Relaxed structures from a DFT study of the etch step (*Ge)2(*GeH)GeH + H2O(g) + NH3(g) → (*Ge)2(*GeH)Ge(OH) + H2(g) + NH3(g) (H2O replacing H, with NH3 as the proton's relay) on Ge(100)-(2×1), with one H on each dimer atom

They can include metastable forms, forms that only their symmetry keeps from distorting, and reference structures, such as a clean host or a free molecule. Many lattices were held, and may come from another functional. Learned potentials proposed many of the starting structures, and made any amorphous part.

A slab (56 Ge, 29 H, 1 N and 1 O atoms), relaxed in r2SCAN+rVV10 with the first 32 atoms held:
87
Lattice="11.3135 0 0 0 11.3135 0 0 0 27.5" pbc="T T F"
H 3.677 0.849 6.007
H 9.331 0.846 6
H 4.808 1.98 6.007
H 10.467 1.982 6
H 0.846 3.674 6
H 6.505 3.677 6.007
H 1.982 4.811 6
H 7.637 4.808 6.007
H 3.674 6.503 6
H 9.334 6.505 6.007
H 4.811 7.639 6
H 10.465 7.637 6.007
H 0.849 9.334 6.007
H 6.503 9.331 6
H 1.98 10.465 6.007
H 7.639 10.467 6
Ge 2.828 0 6.937
Ge 8.485 0 6.937
Ge 0 2.828 6.937
Ge 5.657 2.828 6.937
Ge 2.828 5.657 6.937
Ge 8.485 5.657 6.937
Ge 0 8.485 6.937
Ge 5.657 8.485 6.937
Ge 1.414 1.414 8.352
Ge 7.071 1.414 8.352
Ge 4.243 4.243 8.352
Ge 9.899 4.243 8.352
Ge 1.414 7.071 8.352
Ge 7.071 7.071 8.352
Ge 4.243 9.899 8.352
Ge 9.899 9.899 8.352
Ge 11.292 0.022 9.761
Ge 2.814 2.849 9.763
Ge 8.507 2.807 9.762
Ge 0.025 5.638 9.761
Ge 5.635 5.678 9.766
Ge 2.849 8.464 9.768
Ge 8.463 8.502 9.763
Ge 5.678 11.286 9.76
Ge 4.246 1.41 11.094
Ge 7.074 4.243 11.095
Ge 9.902 7.069 11.095
Ge 1.415 9.904 11.097
Ge 9.9 1.414 11.257
Ge 1.426 4.252 11.257
Ge 4.245 7.072 11.272
Ge 7.052 9.877 11.258
Ge 2.831 0.002 12.465
Ge 5.665 2.821 12.459
Ge 8.486 5.658 12.462
Ge 11.311 8.489 12.461
Ge 0.015 2.842 12.702
Ge 2.834 5.661 12.749
Ge 8.468 11.296 12.691
Ge 5.646 8.475 12.761
Ge 1.486 1.351 13.999
Ge 7 1.467 13.999
Ge 4.358 4.152 14.045
Ge 9.836 4.314 13.997
Ge 7.153 6.96 14.049
Ge 1.328 7.184 14.049
Ge 9.954 9.826 13.995
Ge 4.133 9.981 14.052
H 4.15 6.913 14.996
Ge 0.472 10.832 15.248
Ge 5.139 0.521 15.286
Ge 3.364 2.282 15.274
Ge 8.009 3.298 15.252
Ge 6.261 5.061 15.32
Ge 10.766 6.192 15.27
Ge 9.006 7.968 15.281
Ge 2.241 9.082 15.326
O 4.417 7.278 15.848
H 3.89 6.742 16.503
H 5.522 0.163 16.742
H 2.974 2.649 16.733
H 8.418 2.893 16.689
H 11.126 5.803 16.731
H 8.649 8.348 16.737
H 0.059 11.248 16.681
H 5.974 5.315 16.807
H 2.478 8.812 16.826
H 1.901 5.874 17.43
H 3.083 4.75 17.474
N 2.895 5.741 17.596
H 3.066 5.96 18.572

A slab (56 Ge, 29 H, 1 N and 1 O atoms), relaxed in r2SCAN+rVV10 with the first 32 atoms held:
87
Lattice="11.3135 0 0 0 11.3135 0 0 0 27.5" pbc="T T F"
H 3.677 0.849 6.007
H 9.331 0.846 6
H 4.808 1.98 6.007
H 10.467 1.982 6
H 0.846 3.674 6
H 6.505 3.677 6.007
H 1.982 4.811 6
H 7.637 4.808 6.007
H 3.674 6.503 6
H 9.334 6.505 6.007
H 4.811 7.639 6
H 10.465 7.637 6.007
H 0.849 9.334 6.007
H 6.503 9.331 6
H 1.98 10.465 6.007
H 7.639 10.467 6
Ge 2.828 0 6.937
Ge 8.485 0 6.937
Ge 0 2.828 6.937
Ge 5.657 2.828 6.937
Ge 2.828 5.657 6.937
Ge 8.485 5.657 6.937
Ge 0 8.485 6.937
Ge 5.657 8.485 6.937
Ge 1.414 1.414 8.352
Ge 7.071 1.414 8.352
Ge 4.243 4.243 8.352
Ge 9.899 4.243 8.352
Ge 1.414 7.071 8.352
Ge 7.071 7.071 8.352
Ge 4.243 9.899 8.352
Ge 9.899 9.899 8.352
Ge 11.292 0.021 9.762
Ge 8.506 2.807 9.765
Ge 2.81 2.85 9.764
Ge 0.025 5.633 9.761
Ge 5.631 5.681 9.763
Ge 2.847 8.464 9.764
Ge 8.467 8.504 9.763
Ge 5.679 11.295 9.761
Ge 4.248 1.419 11.099
Ge 7.068 4.244 11.095
Ge 9.912 7.075 11.093
Ge 1.412 9.899 11.096
Ge 9.904 1.417 11.263
Ge 1.423 4.249 11.262
Ge 4.235 7.067 11.265
Ge 7.074 9.904 11.254
Ge 2.83 0 12.456
Ge 5.651 2.842 12.477
Ge 8.494 5.655 12.451
Ge 0.019 8.472 12.475
Ge 0.011 2.833 12.719
Ge 2.825 5.658 12.746
Ge 5.651 8.493 12.708
Ge 8.489 11.31 12.721
Ge 1.498 1.334 14.014
Ge 6.997 1.491 14.014
Ge 9.832 4.325 14.013
Ge 7.161 7.014 13.993
Ge 9.988 9.822 14.013
Ge 4.163 9.981 14.014
Ge 4.296 4.159 14.056
Ge 1.345 7.144 14.061
Ge 6.213 5.121 15.234
Ge 5.14 0.518 15.28
Ge 3.361 2.27 15.295
Ge 7.986 3.34 15.273
Ge 10.776 6.188 15.292
Ge 9.017 7.961 15.274
Ge 2.299 9.032 15.287
Ge 0.528 10.794 15.283
H 5.518 0.121 16.726
H 8.357 2.99 16.733
N 2.715 5.632 16.719
H 8.616 8.338 16.723
H 2.69 8.697 16.748
H 0.147 11.18 16.732
H 2.967 2.6 16.753
H 11.095 5.806 16.757
O 5.728 5.562 16.933
H 3.694 5.646 17.006
H 2.302 4.79 17.108
H 2.262 6.414 17.18
H 6.417 6.076 17.368
H 5.567 3.253 18.076
H 5.546 2.534 18.275

A slab (56 Ge, 29 H, 1 N and 1 O atoms), relaxed in r2SCAN+rVV10 with the first 32 atoms held:
87
Lattice="11.3135 0 0 0 11.3135 0 0 0 27.5" pbc="T T F"
H 3.677 0.849 6.007
H 9.331 0.846 6
H 4.808 1.98 6.007
H 10.467 1.982 6
H 0.846 3.674 6
H 6.505 3.677 6.007
H 1.982 4.811 6
H 7.637 4.808 6.007
H 3.674 6.503 6
H 9.334 6.505 6.007
H 4.811 7.639 6
H 10.465 7.637 6.007
H 0.849 9.334 6.007
H 6.503 9.331 6
H 1.98 10.465 6.007
H 7.639 10.467 6
Ge 2.828 0 6.937
Ge 8.485 0 6.937
Ge 0 2.828 6.937
Ge 5.657 2.828 6.937
Ge 2.828 5.657 6.937
Ge 8.485 5.657 6.937
Ge 0 8.485 6.937
Ge 5.657 8.485 6.937
Ge 1.414 1.414 8.352
Ge 7.071 1.414 8.352
Ge 4.243 4.243 8.352
Ge 9.899 4.243 8.352
Ge 1.414 7.071 8.352
Ge 7.071 7.071 8.352
Ge 4.243 9.899 8.352
Ge 9.899 9.899 8.352
Ge 11.29 0.023 9.761
Ge 8.506 2.808 9.765
Ge 2.807 2.852 9.762
Ge 0.025 5.635 9.76
Ge 5.634 5.679 9.764
Ge 2.851 8.463 9.766
Ge 8.464 8.504 9.764
Ge 5.68 11.287 9.761
Ge 4.242 1.411 11.087
Ge 7.074 4.247 11.1
Ge 9.901 7.066 11.093
Ge 1.415 9.902 11.094
Ge 9.899 1.414 11.261
Ge 1.42 4.249 11.261
Ge 4.248 7.075 11.268
Ge 7.061 9.887 11.263
Ge 5.658 2.823 12.456
Ge 8.48 5.669 12.472
Ge 0 8.484 12.458
Ge 2.836 11.311 12.458
Ge 0.004 2.838 12.713
Ge 2.834 5.664 12.735
Ge 8.478 11.301 12.709
Ge 5.657 8.476 12.75
Ge 1.495 1.346 13.997
Ge 6.993 1.479 14.008
Ge 4.341 4.164 14.026
Ge 9.828 4.324 14.011
Ge 1.333 7.163 14.032
Ge 9.965 9.813 14.007
Ge 4.156 9.973 14.031
Ge 7.149 6.988 14.058
Ge 5.126 0.525 15.278
Ge 3.359 2.296 15.273
Ge 7.979 3.328 15.261
Ge 6.227 5.094 15.291
Ge 10.779 6.192 15.286
Ge 9.01 7.964 15.303
Ge 2.259 9.065 15.28
Ge 0.494 10.819 15.251
H 3.09 5.803 16.506
O 5.427 8.124 16.566
H 5.503 0.15 16.736
H 2.973 2.675 16.727
H 8.362 2.94 16.71
H 11.175 5.8 16.734
H 0.116 11.205 16.702
H 5.901 5.401 16.759
H 8.658 8.358 16.754
H 2.584 8.759 16.759
H 4.723 7.526 16.908
H 5.246 8.981 16.967
N 3.394 6.224 17.381
H 2.554 6.562 17.84
H 3.758 5.463 17.948

A slab (56 Ge, 29 H, 1 N and 1 O atoms), relaxed in r2SCAN+rVV10 with the first 32 atoms held:
87
Lattice="11.3135 0 0 0 11.3135 0 0 0 27.5" pbc="T T F"
H 3.677 0.849 6.007
H 9.331 0.846 6
H 4.808 1.98 6.007
H 10.467 1.982 6
H 0.846 3.674 6
H 6.505 3.677 6.007
H 1.982 4.811 6
H 7.637 4.808 6.007
H 3.674 6.503 6
H 9.334 6.505 6.007
H 4.811 7.639 6
H 10.465 7.637 6.007
H 0.849 9.334 6.007
H 6.503 9.331 6
H 1.98 10.465 6.007
H 7.639 10.467 6
Ge 2.828 0 6.937
Ge 8.485 0 6.937
Ge 0 2.828 6.937
Ge 5.657 2.828 6.937
Ge 2.828 5.657 6.937
Ge 8.485 5.657 6.937
Ge 0 8.485 6.937
Ge 5.657 8.485 6.937
Ge 1.414 1.414 8.352
Ge 7.071 1.414 8.352
Ge 4.243 4.243 8.352
Ge 9.899 4.243 8.352
Ge 1.414 7.071 8.352
Ge 7.071 7.071 8.352
Ge 4.243 9.899 8.352
Ge 9.899 9.899 8.352
Ge 11.289 0.023 9.759
Ge 8.506 2.808 9.766
Ge 2.807 2.85 9.763
Ge 0.022 5.633 9.762
Ge 5.634 5.68 9.763
Ge 2.853 8.462 9.764
Ge 8.465 8.505 9.766
Ge 5.681 11.287 9.762
Ge 4.242 1.41 11.09
Ge 7.073 4.248 11.099
Ge 9.899 7.065 11.097
Ge 1.413 9.901 11.088
Ge 9.899 1.413 11.262
Ge 1.415 4.242 11.264
Ge 4.247 7.072 11.266
Ge 7.066 9.89 11.267
Ge 5.657 2.825 12.455
Ge 8.474 5.67 12.476
Ge 0.006 8.481 12.456
Ge 2.827 11.312 12.459
Ge 0 2.828 12.726
Ge 2.831 5.657 12.726
Ge 5.657 8.48 12.744
Ge 8.485 11.306 12.721
Ge 1.49 1.33 14.019
Ge 6.994 1.492 14.014
Ge 4.327 4.16 14.015
Ge 9.82 4.326 14.016
Ge 1.34 7.154 14.023
Ge 9.987 9.816 14.011
Ge 4.153 9.972 14.019
Ge 7.145 7 14.06
Ge 5.116 0.536 15.262
Ge 3.351 2.304 15.278
Ge 7.958 3.354 15.275
Ge 6.186 5.115 15.284
Ge 10.791 6.186 15.281
Ge 9.03 7.96 15.286
Ge 2.3 9.015 15.294
Ge 0.529 10.778 15.281
O 5.66 8.386 16.494
H 5.501 0.157 16.721
H 2.982 2.68 16.734
H 8.34 2.969 16.727
H 5.78 5.437 16.734
H 11.171 5.801 16.733
H 8.706 8.368 16.742
H 2.661 8.643 16.748
H 5.657 9.329 16.698
H 0.134 11.167 16.727
H 6.112 7.965 17.262
H 7.695 6.471 18.177
N 7.017 7.069 18.639
H 6.408 6.461 19.177
H 7.534 7.64 19.299

A slab (56 Ge, 29 H, 1 N and 1 O atoms), relaxed in r2SCAN+rVV10 with the first 32 atoms held:
87
Lattice="11.3135 0 0 0 11.3135 0 0 0 27.5" pbc="T T F"
H 3.677 0.849 6.007
H 9.331 0.846 6
H 4.808 1.98 6.007
H 10.467 1.982 6
H 0.846 3.674 6
H 6.505 3.677 6.007
H 1.982 4.811 6
H 7.637 4.808 6.007
H 3.674 6.503 6
H 9.334 6.505 6.007
H 4.811 7.639 6
H 10.465 7.637 6.007
H 0.849 9.334 6.007
H 6.503 9.331 6
H 1.98 10.465 6.007
H 7.639 10.467 6
Ge 2.828 0 6.937
Ge 8.485 0 6.937
Ge 0 2.828 6.937
Ge 5.657 2.828 6.937
Ge 2.828 5.657 6.937
Ge 8.485 5.657 6.937
Ge 0 8.485 6.937
Ge 5.657 8.485 6.937
Ge 1.414 1.414 8.352
Ge 7.071 1.414 8.352
Ge 4.243 4.243 8.352
Ge 9.899 4.243 8.352
Ge 1.414 7.071 8.352
Ge 7.071 7.071 8.352
Ge 4.243 9.899 8.352
Ge 9.899 9.899 8.352
Ge 11.29 0.023 9.76
Ge 8.504 2.809 9.765
Ge 2.806 2.853 9.764
Ge 0.025 5.635 9.763
Ge 5.633 5.679 9.764
Ge 2.848 8.464 9.767
Ge 8.464 8.505 9.764
Ge 5.678 11.291 9.761
Ge 4.244 1.417 11.092
Ge 7.065 4.242 11.098
Ge 9.903 7.071 11.096
Ge 1.407 9.9 11.096
Ge 9.899 1.414 11.26
Ge 1.424 4.252 11.268
Ge 4.236 7.064 11.268
Ge 7.065 9.893 11.261
Ge 2.827 0.002 12.454
Ge 5.643 2.838 12.472
Ge 8.485 5.657 12.458
Ge 0.007 8.476 12.472
Ge 0.005 2.835 12.715
Ge 5.649 8.478 12.73
Ge 8.48 11.308 12.716
Ge 2.833 5.659 12.755
Ge 1.492 1.34 14.009
Ge 6.994 1.492 14.007
Ge 9.825 4.322 14.012
Ge 7.143 6.978 14.021
Ge 9.975 9.823 14.012
Ge 4.15 9.974 14.015
Ge 4.324 4.171 14.06
Ge 1.344 7.155 14.054
Ge 5.124 0.527 15.263
Ge 3.354 2.292 15.286
Ge 7.974 3.341 15.272
Ge 6.217 5.105 15.293
Ge 10.781 6.183 15.287
Ge 9.012 7.952 15.268
Ge 2.276 9.048 15.292
Ge 0.512 10.806 15.275
H 5.505 0.128 16.719
H 2.974 2.632 16.749
H 8.362 2.953 16.719
H 11.126 5.803 16.749
N 3.093 5.905 16.728
H 8.619 8.332 16.725
H 0.128 11.196 16.722
H 5.912 5.463 16.759
O 5.433 8.256 16.841
H 2.637 8.737 16.763
H 3.788 6.631 16.894
H 6.383 8.116 16.935
H 5.321 9.212 16.911
H 3.413 5.073 17.214
H 2.24 6.202 17.192

A slab (56 Ge, 29 H, 1 N and 1 O atoms), relaxed in r2SCAN+rVV10 with the first 32 atoms held:
87
Lattice="11.3135 0 0 0 11.3135 0 0 0 27.5" pbc="T T F"
H 3.677 0.849 6.007
H 9.331 0.846 6
H 4.808 1.98 6.007
H 10.467 1.982 6
H 0.846 3.674 6
H 6.505 3.677 6.007
H 1.982 4.811 6
H 7.637 4.808 6.007
H 3.674 6.503 6
H 9.334 6.505 6.007
H 4.811 7.639 6
H 10.465 7.637 6.007
H 0.849 9.334 6.007
H 6.503 9.331 6
H 1.98 10.465 6.007
H 7.639 10.467 6
Ge 2.828 0 6.937
Ge 8.485 0 6.937
Ge 0 2.828 6.937
Ge 5.657 2.828 6.937
Ge 2.828 5.657 6.937
Ge 8.485 5.657 6.937
Ge 0 8.485 6.937
Ge 5.657 8.485 6.937
Ge 1.414 1.414 8.352
Ge 7.071 1.414 8.352
Ge 4.243 4.243 8.352
Ge 9.899 4.243 8.352
Ge 1.414 7.071 8.352
Ge 7.071 7.071 8.352
Ge 4.243 9.899 8.352
Ge 9.899 9.899 8.352
Ge 11.291 0.023 9.761
Ge 8.505 2.809 9.764
Ge 2.809 2.851 9.764
Ge 0.024 5.636 9.761
Ge 5.637 5.678 9.765
Ge 2.852 8.462 9.766
Ge 8.461 8.506 9.763
Ge 5.676 11.291 9.762
Ge 4.249 1.417 11.095
Ge 7.07 4.241 11.101
Ge 9.901 7.072 11.091
Ge 1.415 9.901 11.093
Ge 9.901 1.417 11.26
Ge 1.427 4.256 11.262
Ge 4.243 7.067 11.269
Ge 7.063 9.895 11.261
Ge 2.829 0.005 12.457
Ge 5.648 2.836 12.472
Ge 8.493 5.655 12.462
Ge 0.004 8.481 12.458
Ge 0.012 2.84 12.708
Ge 5.653 8.479 12.739
Ge 8.476 11.311 12.711
Ge 2.838 5.66 12.75
Ge 1.501 1.354 14.006
Ge 6.992 1.487 14.009
Ge 9.837 4.32 14.015
Ge 7.154 6.973 14.032
Ge 1.342 7.164 14.033
Ge 9.969 9.823 13.999
Ge 4.15 9.985 14.029
Ge 4.328 4.168 14.056
Ge 5.124 0.539 15.283
Ge 3.352 2.308 15.3
Ge 7.985 3.333 15.265
Ge 6.221 5.087 15.294
Ge 10.791 6.19 15.281
Ge 9.02 7.96 15.278
Ge 2.253 9.058 15.284
Ge 0.498 10.824 15.253
H 5.34 8.503 16.519
O 3.227 5.918 16.589
H 5.515 0.142 16.731
H 8.369 2.95 16.715
H 11.171 5.816 16.739
H 8.643 8.345 16.733
H 0.107 11.206 16.701
H 2.964 2.659 16.753
H 5.914 5.404 16.763
H 2.572 8.738 16.762
H 3.828 6.624 16.919
H 2.375 6.102 16.998
N 5.134 7.976 17.364
H 6.019 7.592 17.682
H 4.842 8.661 18.055

A slab (56 Ge, 24 H and 1 O atoms), relaxed in r2SCAN+rVV10 with the first 32 atoms held:
81
Lattice="11.3135 0 0 0 11.3135 0 0 0 27.5" pbc="T T F"
H 3.677 0.849 6.007
H 9.331 0.846 6
H 4.808 1.98 6.007
H 10.467 1.982 6
H 0.846 3.674 6
H 6.505 3.677 6.007
H 1.982 4.811 6
H 7.637 4.808 6.007
H 3.674 6.503 6
H 9.334 6.505 6.007
H 4.811 7.639 6
H 10.465 7.637 6.007
H 0.849 9.334 6.007
H 6.503 9.331 6
H 1.98 10.465 6.007
H 7.639 10.467 6
Ge 2.828 0 6.937
Ge 8.485 0 6.937
Ge 0 2.828 6.937
Ge 5.657 2.828 6.937
Ge 2.828 5.657 6.937
Ge 8.485 5.657 6.937
Ge 0 8.485 6.937
Ge 5.657 8.485 6.937
Ge 1.414 1.414 8.352
Ge 7.071 1.414 8.352
Ge 4.243 4.243 8.352
Ge 9.899 4.243 8.352
Ge 1.414 7.071 8.352
Ge 7.071 7.071 8.352
Ge 4.243 9.899 8.352
Ge 9.899 9.899 8.352
Ge 11.291 0.022 9.762
Ge 8.507 2.805 9.765
Ge 2.807 2.852 9.764
Ge 0.02 5.634 9.762
Ge 5.635 5.679 9.762
Ge 2.85 8.463 9.764
Ge 8.464 8.505 9.764
Ge 5.679 11.293 9.76
Ge 4.244 1.414 11.096
Ge 7.07 4.242 11.097
Ge 9.896 7.067 11.097
Ge 1.413 9.899 11.094
Ge 9.9 1.413 11.264
Ge 1.411 4.243 11.26
Ge 4.244 7.07 11.263
Ge 7.071 9.901 11.257
Ge 2.83 0 12.462
Ge 5.66 2.826 12.469
Ge 8.486 5.649 12.469
Ge -0.001 8.483 12.46
Ge 0.003 2.826 12.727
Ge 2.825 5.656 12.723
Ge 5.657 8.491 12.721
Ge 8.484 11.31 12.727
Ge 1.495 1.329 14.022
Ge 6.993 1.49 14.03
Ge 4.299 4.147 14.024
Ge 9.824 4.316 14.03
Ge 7.152 7.002 14.021
Ge 1.335 7.154 14.02
Ge 9.985 9.818 14.02
Ge 4.162 9.98 14.022
Ge 5.125 0.527 15.293
Ge 3.35 2.288 15.301
Ge 7.967 3.346 15.294
Ge 6.173 5.116 15.261
Ge 10.792 6.183 15.286
Ge 9.024 7.953 15.283
Ge 2.302 9.013 15.287
Ge 0.532 10.781 15.286
H 5.507 0.14 16.741
H 2.965 2.675 16.746
H 8.338 2.973 16.748
H 11.177 5.808 16.737
H 8.639 8.337 16.734
H 2.683 8.628 16.734
H 0.145 11.166 16.733
O 5.591 5.518 16.921
H 6.258 6.002 17.421
